Relaxed surfaces of V3O4 (I41md)

Miller indices refer to the conventional cell with roughly a = 5.9 Å, c = 8.7 Å. A slab's termination, or an adsorbate's site, needn't be the most stable one. Unless it was free, the lattice is the bulk crystal's, which may come from another functional.

A (101) slab with CO added as an adsorbate (1 C, 33 O and 24 V atoms), relaxed in r2SCAN+U with the first 17 atoms held:
58
Lattice="5.9024 0 0 0 10.4819 0 0 0 24.3153" pbc="T T F"
V 5.839 6.712 6.138
V 5.839 3.273 6.72
V 2.882 8.664 6.717
O 4.452 7.638 7.175
O 1.281 7.664 7.232
O 5.84 5.146 7.277
O 2.884 5.009 7.389
O 1.435 2.4 7.469
O 4.331 2.407 7.451
O 5.83 10.258 7.505
O 2.888 10.383 7.459
V 1.43 0.72 8.429
V 4.359 0.685 8.429
V 2.902 3.278 8.363
V 1.483 5.918 8.441
V 4.284 5.93 8.425
V 5.848 8.583 8.425
O 5.831 6.846 9.555
O 5.839 1.412 9.703
O 2.917 1.552 9.653
O 1.526 4.206 9.68
O 4.279 4.226 9.674
O 2.886 6.752 9.683
O 4.487 9.428 9.679
O 1.328 9.489 9.705
V 5.845 3.266 10.238
V 2.892 8.563 10.292
V 2.897 5.033 10.858
V 5.828 10.253 10.929
V 5.861 6.773 11.475
V 2.906 1.577 11.566
O 1.35 0.538 12.115
O 4.462 0.566 12.125
O 2.904 3.403 12.106
O 1.506 5.796 12.056
O 4.273 5.855 12.069
O 5.782 8.581 12.119
O 5.832 3.275 12.159
O 2.93 8.513 12.205
V 2.924 6.701 13.315
V 1.383 9.37 13.324
V 5.841 1.557 13.404
V 1.403 4.134 13.382
V 4.393 4.134 13.39
V 4.365 9.36 13.448
O 1.478 7.627 14.233
O 1.409 2.378 14.3
O 4.396 2.366 14.334
O 2.911 5.022 14.279
O 5.852 4.996 14.31
O 5.861 10.17 14.304
O 4.198 7.657 14.586
O 2.893 10.015 14.599
V 2.891 1.456 15.041
V 5.851 6.746 15.234
V 2.605 8.311 15.787
C 0.636 7.82 16.762
O 1.322 8.535 17.48

A (101) slab with CO added as an adsorbate (1 C, 33 O and 24 V atoms), relaxed in r2SCAN+U with the first 17 atoms held:
58
Lattice="5.9024 0 0 0 10.4819 0 0 0 24.3153" pbc="T T F"
V 5.839 6.712 6.138
V 5.839 3.273 6.72
V 2.882 8.664 6.717
O 4.452 7.638 7.175
O 1.281 7.664 7.232
O 5.84 5.146 7.277
O 2.884 5.009 7.389
O 1.435 2.4 7.469
O 4.331 2.407 7.451
O 5.83 10.258 7.505
O 2.888 10.383 7.459
V 1.43 0.72 8.429
V 4.359 0.685 8.429
V 2.902 3.278 8.363
V 1.483 5.918 8.441
V 4.284 5.93 8.425
V 5.848 8.583 8.425
O 5.832 6.844 9.553
O 5.84 1.408 9.703
O 2.918 1.551 9.653
O 1.528 4.207 9.681
O 4.282 4.225 9.675
O 2.887 6.748 9.685
O 4.486 9.426 9.679
O 1.331 9.485 9.704
V 5.848 3.261 10.233
V 2.894 8.558 10.297
V 2.903 5.031 10.86
V 5.83 10.244 10.928
V 5.866 6.763 11.473
V 2.912 1.562 11.565
O 1.355 0.527 12.113
O 4.467 0.551 12.127
O 2.911 3.392 12.101
O 1.514 5.792 12.06
O 4.278 5.851 12.076
O 5.785 8.57 12.116
O 5.841 3.26 12.153
O 2.939 8.494 12.209
V 2.923 6.695 13.33
V 1.388 9.354 13.32
V 5.848 1.542 13.404
V 1.415 4.117 13.374
V 4.399 4.118 13.38
V 4.374 9.348 13.456
O 1.47 7.622 14.241
O 1.415 2.364 14.298
O 4.4 2.35 14.327
O 2.921 5.009 14.27
O 5.862 4.972 14.298
O 5.867 10.16 14.314
O 4.202 7.662 14.631
O 2.896 9.999 14.587
V 2.896 1.44 15.037
V 5.848 6.698 15.216
V 2.594 8.297 15.803
C 0.858 7.353 16.834
O 1.735 7.655 17.637

A (101) slab with CO added as an adsorbate (1 C, 33 O and 24 V atoms), relaxed in r2SCAN+U with the first 17 atoms held:
58
Lattice="5.9024 0 0 0 10.4819 0 0 0 24.3153" pbc="T T F"
V 5.839 6.712 6.138
V 5.839 3.273 6.72
V 2.882 8.664 6.717
O 4.452 7.638 7.175
O 1.281 7.664 7.232
O 5.84 5.146 7.277
O 2.884 5.009 7.389
O 1.435 2.4 7.469
O 4.331 2.407 7.451
O 5.83 10.258 7.505
O 2.888 10.383 7.459
V 1.43 0.72 8.429
V 4.359 0.685 8.429
V 2.902 3.278 8.363
V 1.483 5.918 8.441
V 4.284 5.93 8.425
V 5.848 8.583 8.425
O 5.83 6.832 9.539
O 2.918 1.558 9.648
O 5.837 1.411 9.693
O 1.52 4.211 9.693
O 4.275 4.231 9.692
O 2.885 6.741 9.695
O 4.483 9.418 9.683
O 1.339 9.487 9.693
V 5.842 3.256 10.24
V 2.888 8.553 10.318
V 2.891 5.033 10.881
V 5.843 10.244 10.915
V 5.843 6.723 11.447
V 2.896 1.554 11.561
O 1.31 0.577 12.084
O 4.479 0.576 12.096
O 2.911 3.389 12.111
O 1.489 5.786 12.102
O 4.259 5.836 12.118
O 5.838 8.525 12.076
O 5.844 3.266 12.168
O 2.908 8.436 12.218
V 1.341 9.361 13.311
V 5.855 1.522 13.428
V 1.422 4.093 13.376
V 4.39 4.105 13.386
V 2.882 6.719 13.362
V 4.442 9.358 13.35
O 1.477 2.325 14.303
O 2.913 5.002 14.279
O 4.402 2.355 14.356
O 5.863 4.902 14.361
O 2.857 10.17 14.391
O 5.861 10.256 14.378
O 1.568 7.623 14.528
O 4.23 7.673 14.62
V 5.841 6.689 15.003
V 2.941 1.499 15.174
V 2.851 8.671 15.697
C 3.652 0.41 16.715
O 3.799 9.944 17.407

A (101) slab with CO added as an adsorbate (1 C, 33 O and 24 V atoms, net moment 2 μB), relaxed in r2SCAN+U with the first 17 atoms held:
58
Lattice="5.9024 0 0 0 10.4819 0 0 0 24.3153" pbc="T T F"
V 5.839 6.712 6.138
V 5.839 3.273 6.72
V 2.882 8.664 6.717
O 4.452 7.638 7.175
O 1.281 7.664 7.232
O 5.84 5.146 7.277
O 2.884 5.009 7.389
O 1.435 2.4 7.469
O 4.331 2.407 7.451
O 5.83 10.258 7.505
O 2.888 10.383 7.459
V 1.43 0.72 8.429
V 4.359 0.685 8.429
V 2.902 3.278 8.363
V 1.483 5.918 8.441
V 4.284 5.93 8.425
V 5.848 8.583 8.425
O 5.83 6.83 9.538
O 2.918 1.562 9.641
O 5.839 1.421 9.69
O 1.52 4.213 9.706
O 4.276 4.229 9.708
O 2.885 6.732 9.697
O 4.488 9.427 9.68
O 1.348 9.494 9.687
V 5.845 3.26 10.264
V 2.895 8.548 10.302
V 2.892 5.035 10.904
V 5.856 10.255 10.904
V 5.844 6.692 11.449
V 2.913 1.568 11.544
O 5.857 8.512 12.026
O 1.307 0.624 12.078
O 4.502 0.599 12.079
O 2.909 3.39 12.146
O 1.5 5.797 12.127
O 4.259 5.837 12.138
O 5.857 3.281 12.203
O 2.932 8.427 12.192
V 4.495 9.348 13.287
V 1.343 9.357 13.253
V 5.87 1.532 13.442
V 1.426 4.115 13.424
V 4.391 4.13 13.412
V 2.88 6.764 13.411
O 2.916 10.186 14.214
O 2.916 5.025 14.296
O 1.461 2.336 14.41
O 4.386 2.346 14.376
O 5.861 4.956 14.366
O 5.863 10.266 14.356
O 1.598 7.696 14.565
O 4.224 7.755 14.631
V 2.941 1.398 15.044
V 5.846 6.77 14.999
V 2.87 8.885 15.729
C 3.248 0.427 16.786
O 3.503 9.975 17.512

A (101) slab with CO added as an adsorbate (1 C, 33 O and 24 V atoms), relaxed in r2SCAN+U with the first 17 atoms held:
58
Lattice="5.9024 0 0 0 10.4819 0 0 0 24.3153" pbc="T T F"
V 5.839 6.712 6.138
V 5.839 3.273 6.72
V 2.882 8.664 6.717
O 4.452 7.638 7.175
O 1.281 7.664 7.232
O 5.84 5.146 7.277
O 2.884 5.009 7.389
O 1.435 2.4 7.469
O 4.331 2.407 7.451
O 5.83 10.258 7.505
O 2.888 10.383 7.459
V 1.43 0.72 8.429
V 4.359 0.685 8.429
V 2.902 3.278 8.363
V 1.483 5.918 8.441
V 4.284 5.93 8.425
V 5.848 8.583 8.425
O 5.83 6.833 9.539
O 2.918 1.559 9.644
O 5.839 1.411 9.695
O 1.519 4.214 9.692
O 4.272 4.232 9.692
O 2.886 6.746 9.693
O 4.49 9.421 9.689
O 1.344 9.489 9.696
V 5.841 3.258 10.237
V 2.893 8.558 10.321
V 2.889 5.038 10.878
V 5.856 10.25 10.924
V 5.841 6.727 11.448
V 2.906 1.559 11.556
O 1.325 0.588 12.099
O 4.483 0.576 12.097
O 2.902 3.394 12.11
O 1.493 5.803 12.101
O 4.255 5.845 12.114
O 5.857 8.531 12.077
O 5.837 3.279 12.161
O 2.933 8.445 12.225
V 1.36 9.36 13.327
V 5.851 1.541 13.425
V 1.413 4.109 13.373
V 4.379 4.116 13.381
V 2.887 6.732 13.363
V 4.481 9.358 13.35
O 1.415 2.37 14.336
O 4.392 2.362 14.344
O 2.907 5.022 14.276
O 5.853 4.909 14.353
O 5.859 10.27 14.391
O 2.922 10.087 14.481
O 1.583 7.637 14.557
O 4.271 7.683 14.59
V 2.901 1.472 15.034
V 5.861 6.675 15.035
V 2.913 8.586 15.744
C 2.881 7.379 17.394
O 2.86 6.766 18.358

A (101) slab with H2O added as an adsorbate (2 H, 33 O and 24 V atoms), relaxed in r2SCAN+U with the first 17 atoms held:
59
Lattice="5.9024 0 0 0 10.4819 0 0 0 24.3153" pbc="T T F"
V 5.839 6.712 6.138
V 5.839 3.273 6.72
V 2.882 8.664 6.717
O 4.452 7.638 7.175
O 1.281 7.664 7.232
O 5.84 5.146 7.277
O 2.884 5.009 7.389
O 1.435 2.4 7.469
O 4.331 2.407 7.451
O 5.83 10.258 7.505
O 2.888 10.383 7.459
V 1.43 0.72 8.429
V 4.359 0.685 8.429
V 2.902 3.278 8.363
V 1.483 5.918 8.441
V 4.284 5.93 8.425
V 5.848 8.583 8.425
O 2.917 1.542 9.647
O 5.831 6.849 9.55
O 5.843 1.41 9.718
O 1.509 4.205 9.671
O 4.266 4.213 9.67
O 2.885 6.748 9.687
O 4.512 9.439 9.695
O 1.328 9.503 9.694
V 5.837 3.284 10.226
V 2.894 8.564 10.214
V 2.883 5.052 10.913
V 5.866 10.258 10.944
V 2.901 1.562 11.541
V 5.832 6.778 11.46
O 4.476 0.576 12.136
O 2.892 3.363 12.139
O 4.353 5.746 12.11
O 1.418 5.786 12.127
O 2.916 8.454 12.124
O 1.356 0.541 12.158
O 5.866 3.253 12.197
O 5.883 8.588 12.155
V 2.902 6.646 13.214
V 4.322 9.315 13.291
V 5.879 1.564 13.391
V 1.433 4.095 13.398
V 4.382 4.087 13.403
V 1.539 9.29 13.363
O 2.912 4.922 14.295
O 4.382 7.534 14.298
O 1.421 2.304 14.37
O 4.422 2.33 14.362
O 5.873 10.19 14.412
O 5.88 4.92 14.457
O 1.578 7.585 14.619
O 2.945 9.937 14.704
V 2.927 1.399 15.023
V 5.894 6.65 15.087
H 5.859 10.146 15.372
V 3.221 8.169 15.758
O 4.918 7.352 16.696
H 5.17 7.205 17.608

A (101) slab with H2O added as an adsorbate (2 H, 33 O and 24 V atoms, net moment 2 μB), relaxed in r2SCAN+U with the first 17 atoms held:
59
Lattice="5.9024 0 0 0 10.4819 0 0 0 24.3153" pbc="T T F"
V 5.839 6.712 6.138
V 5.839 3.273 6.72
V 2.882 8.664 6.717
O 4.452 7.638 7.175
O 1.281 7.664 7.232
O 5.84 5.146 7.277
O 2.884 5.009 7.389
O 1.435 2.4 7.469
O 4.331 2.407 7.451
O 5.83 10.258 7.505
O 2.888 10.383 7.459
V 1.43 0.72 8.429
V 4.359 0.685 8.429
V 2.902 3.278 8.363
V 1.483 5.918 8.441
V 4.284 5.93 8.425
V 5.848 8.583 8.425
O 5.832 6.843 9.545
O 5.835 1.406 9.708
O 2.917 1.542 9.654
O 1.512 4.205 9.671
O 4.27 4.216 9.668
O 2.886 6.759 9.696
O 4.503 9.429 9.688
O 1.336 9.5 9.688
V 5.839 3.277 10.219
V 2.893 8.566 10.264
V 2.89 5.053 10.909
V 5.863 10.248 10.92
V 2.895 1.562 11.549
V 5.843 6.742 11.451
O 4.438 0.504 12.126
O 1.324 0.57 12.122
O 2.888 3.37 12.147
O 1.423 5.752 12.133
O 4.347 5.771 12.131
O 0.001 8.564 12.111
O 5.827 3.223 12.175
O 2.901 8.529 12.184
V 2.878 6.677 13.205
V 4.407 9.338 13.35
V 5.833 1.52 13.4
V 1.388 4.057 13.394
V 4.378 4.068 13.388
V 1.407 9.351 13.36
O 1.39 2.317 14.346
O 4.373 2.306 14.335
O 5.84 10.144 14.307
O 5.834 4.81 14.429
O 2.886 4.953 14.356
O 4.305 7.648 14.406
O 1.486 7.617 14.454
O 2.866 9.978 14.578
V 2.883 1.397 15.034
V 5.839 6.611 15.004
H 2.848 5.55 15.625
V 2.9 8.215 15.712
O 2.786 6.212 16.47
H 3.211 5.805 17.228

A (101) slab with H2O added as an adsorbate (2 H, 33 O and 24 V atoms), relaxed in r2SCAN+U with the first 17 atoms held:
59
Lattice="5.9024 0 0 0 10.4819 0 0 0 24.3153" pbc="T T F"
V 5.839 6.712 6.138
V 5.839 3.273 6.72
V 2.882 8.664 6.717
O 4.452 7.638 7.175
O 1.281 7.664 7.232
O 5.84 5.146 7.277
O 2.884 5.009 7.389
O 1.435 2.4 7.469
O 4.331 2.407 7.451
O 5.83 10.258 7.505
O 2.888 10.383 7.459
V 1.43 0.72 8.429
V 4.359 0.685 8.429
V 2.902 3.278 8.363
V 1.483 5.918 8.441
V 4.284 5.93 8.425
V 5.848 8.583 8.425
O 5.829 6.849 9.55
O 2.917 1.542 9.646
O 5.843 1.411 9.718
O 1.507 4.205 9.671
O 4.264 4.212 9.67
O 2.888 6.748 9.687
O 4.511 9.438 9.694
O 1.327 9.503 9.693
V 5.836 3.284 10.228
V 2.893 8.563 10.214
V 2.879 5.051 10.912
V 5.864 10.258 10.942
V 2.898 1.563 11.542
V 5.829 6.775 11.46
O 4.475 0.577 12.133
O 2.88 3.363 12.138
O 4.35 5.742 12.112
O 1.418 5.791 12.126
O 2.908 8.454 12.123
O 1.352 0.542 12.159
O 5.865 3.256 12.199
O 5.879 8.586 12.151
V 2.901 6.649 13.216
V 4.322 9.316 13.285
V 5.879 1.565 13.392
V 1.428 4.101 13.396
V 4.378 4.088 13.403
V 1.53 9.286 13.363
O 2.913 4.922 14.296
O 4.385 7.543 14.295
O 1.416 2.304 14.374
O 4.417 2.333 14.352
O 5.866 10.186 14.409
O 5.883 4.926 14.464
O 1.571 7.585 14.62
O 2.939 9.934 14.697
V 2.924 1.395 15.015
V 5.887 6.648 15.093
H 5.836 10.128 15.368
V 3.22 8.166 15.758
O 4.894 7.315 16.705
H 5.113 7.12 17.617

A (101) slab with H2O added as an adsorbate (2 H, 33 O and 24 V atoms), relaxed in r2SCAN+U with the first 17 atoms held:
59
Lattice="5.9024 0 0 0 10.4819 0 0 0 24.3153" pbc="T T F"
V 5.839 6.712 6.138
V 5.839 3.273 6.72
V 2.882 8.664 6.717
O 4.452 7.638 7.175
O 1.281 7.664 7.232
O 5.84 5.146 7.277
O 2.884 5.009 7.389
O 1.435 2.4 7.469
O 4.331 2.407 7.451
O 5.83 10.258 7.505
O 2.888 10.383 7.459
V 1.43 0.72 8.429
V 4.359 0.685 8.429
V 2.902 3.278 8.363
V 1.483 5.918 8.441
V 4.284 5.93 8.425
V 5.848 8.583 8.425
O 2.916 1.566 9.628
O 5.832 6.826 9.555
O 5.838 1.438 9.7
O 1.528 4.219 9.703
O 4.262 4.236 9.703
O 2.886 6.718 9.701
O 4.494 9.419 9.673
O 1.343 9.485 9.676
V 5.841 3.273 10.22
V 2.893 8.56 10.219
V 2.888 5.038 10.908
V 5.855 10.284 10.961
V 2.905 1.581 11.524
V 5.84 6.734 11.464
O 1.392 0.591 12.138
O 4.407 0.573 12.137
O 1.483 5.784 12.142
O 5.858 8.518 12.14
O 5.836 3.282 12.17
O 2.899 3.397 12.155
O 4.263 5.822 12.155
O 2.925 8.351 12.157
V 1.496 9.327 13.235
V 5.847 1.538 13.292
V 4.322 9.311 13.253
V 1.409 4.098 13.407
V 4.382 4.101 13.416
V 2.882 6.701 13.415
O 2.907 4.994 14.321
O 2.913 10.195 14.346
O 5.86 10.202 14.344
O 1.425 2.342 14.407
O 4.372 2.337 14.414
O 5.852 4.921 14.386
O 1.608 7.671 14.58
O 4.229 7.713 14.635
V 5.856 6.727 14.988
V 2.897 1.501 15.114
H 5.855 10.2 15.305
V 2.894 8.83 15.756
O 2.886 0.234 16.715
H 2.877 0.499 17.636

A (101) slab (32 O and 24 V atoms), relaxed in r2SCAN+U with the first 17 atoms held:
56
Lattice="5.9024 0 0 0 10.4819 0 0 0 24.3153" pbc="T T F"
V 5.839 6.712 6.138
V 5.839 3.273 6.72
V 2.882 8.664 6.717
O 4.452 7.638 7.175
O 1.281 7.664 7.232
O 5.84 5.146 7.277
O 2.884 5.009 7.389
O 1.435 2.4 7.469
O 4.331 2.407 7.451
O 5.83 10.258 7.505
O 2.888 10.383 7.459
V 1.43 0.72 8.429
V 4.359 0.685 8.429
V 2.902 3.278 8.363
V 1.483 5.918 8.441
V 4.284 5.93 8.425
V 5.848 8.583 8.425
O 5.83 6.834 9.538
O 2.918 1.558 9.645
O 5.839 1.41 9.695
O 1.519 4.214 9.688
O 4.272 4.232 9.688
O 2.886 6.75 9.692
O 4.491 9.42 9.692
O 1.343 9.487 9.699
V 5.841 3.258 10.232
V 2.893 8.559 10.328
V 2.889 5.039 10.872
V 5.855 10.25 10.927
V 5.841 6.737 11.444
V 2.905 1.559 11.559
O 1.325 0.586 12.101
O 4.48 0.572 12.101
O 2.901 3.395 12.103
O 1.491 5.805 12.091
O 4.258 5.844 12.105
O 5.853 8.535 12.09
O 5.837 3.279 12.152
O 2.932 8.449 12.233
V 2.887 6.721 13.347
V 1.363 9.367 13.338
V 5.85 1.544 13.424
V 1.412 4.111 13.364
V 4.38 4.116 13.371
V 4.475 9.366 13.364
O 1.406 2.388 14.33
O 4.4 2.381 14.34
O 5.852 4.912 14.347
O 2.905 5.019 14.271
O 5.855 10.273 14.4
O 2.922 10.13 14.498
O 1.579 7.608 14.561
O 4.271 7.654 14.596
V 5.861 6.666 15.04
V 2.9 1.511 15.051
V 2.902 8.589 15.681
